Relaxed structures: Sr3InO

In Sr3InO, every In atom was replaced by Al, Ga or Bi. Each began in the structure of Sr3InO, and the atoms and the lattice relaxed within its symmetry.

Sr3InO (Pm-3m), relaxed in LDA (GPAW):
{"group": "Pm-3m", "cell": {"a": 5.076}, "sites": [["In", "1a", 0, 0, 0], ["O", "1b", 0.5, 0.5, 0.5], ["Sr", "3c", 0, 0.5, 0.5]]}

Sr3InO (Pm-3m), relaxed in HSEsol (VASP):
{"group": "Pm-3m", "cell": {"a": 5.16}, "sites": [["In", "1a", 0, 0, 0], ["O", "1b", 0.5, 0.5, 0.5], ["Sr", "3c", 0, 0.5, 0.5]]}

Sr3AlO (Pm-3m), relaxed in LDA (GPAW):
{"group": "Pm-3m", "cell": {"a": 5.052}, "sites": [["Al", "1a", 0, 0, 0], ["O", "1b", 0.5, 0.5, 0.5], ["Sr", "3c", 0, 0.5, 0.5]]}

Sr3AlO (Pm-3m), relaxed in HSE06 (VASP):
{"group": "Pm-3m", "cell": {"a": 5.182}, "sites": [["Al", "1a", 0, 0, 0], ["O", "1b", 0.5, 0.5, 0.5], ["Sr", "3c", 0, 0.5, 0.5]]}

Sr3AlO (Pm-3m), relaxed in HSEsol (VASP):
{"group": "Pm-3m", "cell": {"a": 5.13}, "sites": [["Al", "1a", 0, 0, 0], ["O", "1b", 0.5, 0.5, 0.5], ["Sr", "3c", 0, 0.5, 0.5]]}

Sr3GaO (Pm-3m), unstable to distortion according to a learned potential, relaxed in PBEsol (VASP):
{"group": "Pm-3m", "cell": {"a": 5.078}, "sites": [["Ga", "1a", 0, 0, 0], ["O", "1b", 0.5, 0.5, 0.5], ["Sr", "3c", 0, 0.5, 0.5]]}

Sr3GaO (Pm-3m), unstable to distortion according to a learned potential, relaxed in vdW-DF3-opt2 (Quantum ESPRESSO):
{"group": "Pm-3m", "cell": {"a": 5.085}, "sites": [["Ga", "1a", 0, 0, 0], ["O", "1b", 0.5, 0.5, 0.5], ["Sr", "3c", 0, 0.5, 0.5]]}

Sr3GaO (Pm-3m), unstable to distortion according to a learned potential, relaxed in LDA (GPAW):
{"group": "Pm-3m", "cell": {"a": 5.009}, "sites": [["Ga", "1a", 0, 0, 0], ["O", "1b", 0.5, 0.5, 0.5], ["Sr", "3c", 0, 0.5, 0.5]]}

Sr3GaO (Pm-3m), unstable to distortion according to a learned potential, relaxed in HSE06 (VASP):
{"group": "Pm-3m", "cell": {"a": 5.15}, "sites": [["Ga", "1a", 0, 0, 0], ["O", "1b", 0.5, 0.5, 0.5], ["Sr", "3c", 0, 0.5, 0.5]]}

Sr3GaO (Pm-3m), unstable to distortion according to a learned potential, relaxed in HSEsol (VASP):
{"group": "Pm-3m", "cell": {"a": 5.091}, "sites": [["Ga", "1a", 0, 0, 0], ["O", "1b", 0.5, 0.5, 0.5], ["Sr", "3c", 0, 0.5, 0.5]]}

Sr3BiO (Pm-3m), relaxed in PBEsol (VASP):
{"group": "Pm-3m", "cell": {"a": 5.125}, "sites": [["Bi", "1a", 0, 0, 0], ["O", "1b", 0.5, 0.5, 0.5], ["Sr", "3c", 0, 0.5, 0.5]]}

Sr3BiO (Pm-3m), relaxed in vdW-DF3-opt2 (Quantum ESPRESSO):
{"group": "Pm-3m", "cell": {"a": 5.136}, "sites": [["Bi", "1a", 0, 0, 0], ["O", "1b", 0.5, 0.5, 0.5], ["Sr", "3c", 0, 0.5, 0.5]]}

Sr3BiO (Pm-3m), relaxed in LDA (GPAW):
{"group": "Pm-3m", "cell": {"a": 5.049}, "sites": [["Bi", "1a", 0, 0, 0], ["O", "1b", 0.5, 0.5, 0.5], ["Sr", "3c", 0, 0.5, 0.5]]}

Sr3BiO (Pm-3m), relaxed in HSE06 (VASP):
{"group": "Pm-3m", "cell": {"a": 5.182}, "sites": [["Bi", "1a", 0, 0, 0], ["O", "1b", 0.5, 0.5, 0.5], ["Sr", "3c", 0, 0.5, 0.5]]}

Sr3BiO (Pm-3m), relaxed in HSEsol (VASP):
{"group": "Pm-3m", "cell": {"a": 5.116}, "sites": [["Bi", "1a", 0, 0, 0], ["O", "1b", 0.5, 0.5, 0.5], ["Sr", "3c", 0, 0.5, 0.5]]}

Sr3AlO (Pm-3m), held on the lattice of Sr3InO, relaxed in r2SCAN (VASP):
{"group": "Pm-3m", "cell": {"a": 5.207}, "sites": [["Al", "1a", 0, 0, 0], ["O", "1b", 0.5, 0.5, 0.5], ["Sr", "3c", 0, 0.5, 0.5]]}

Sr3AlO (Pm-3m), held on the lattice of Sr3InO, relaxed in PBEsol (VASP):
{"group": "Pm-3m", "cell": {"a": 5.152}, "sites": [["Al", "1a", 0, 0, 0], ["O", "1b", 0.5, 0.5, 0.5], ["Sr", "3c", 0, 0.5, 0.5]]}

Sr3AlO (Pm-3m), held on the lattice of Sr3InO, relaxed in vdW-DF3-opt2 (Quantum ESPRESSO):
{"group": "Pm-3m", "cell": {"a": 5.158}, "sites": [["Al", "1a", 0, 0, 0], ["O", "1b", 0.5, 0.5, 0.5], ["Sr", "3c", 0, 0.5, 0.5]]}

Sr3AlO (Pm-3m), held on the lattice of Sr3InO, relaxed in LDA (GPAW):
{"group": "Pm-3m", "cell": {"a": 5.076}, "sites": [["Al", "1a", 0, 0, 0], ["O", "1b", 0.5, 0.5, 0.5], ["Sr", "3c", 0, 0.5, 0.5]]}

Sr3AlO (Pm-3m), held on the lattice of Sr3InO, relaxed in HSE06 (VASP):
{"group": "Pm-3m", "cell": {"a": 5.222}, "sites": [["Al", "1a", 0, 0, 0], ["O", "1b", 0.5, 0.5, 0.5], ["Sr", "3c", 0, 0.5, 0.5]]}

Sr3AlO (Pm-3m), held on the lattice of Sr3InO, relaxed in HSEsol (VASP):
{"group": "Pm-3m", "cell": {"a": 5.16}, "sites": [["Al", "1a", 0, 0, 0], ["O", "1b", 0.5, 0.5, 0.5], ["Sr", "3c", 0, 0.5, 0.5]]}
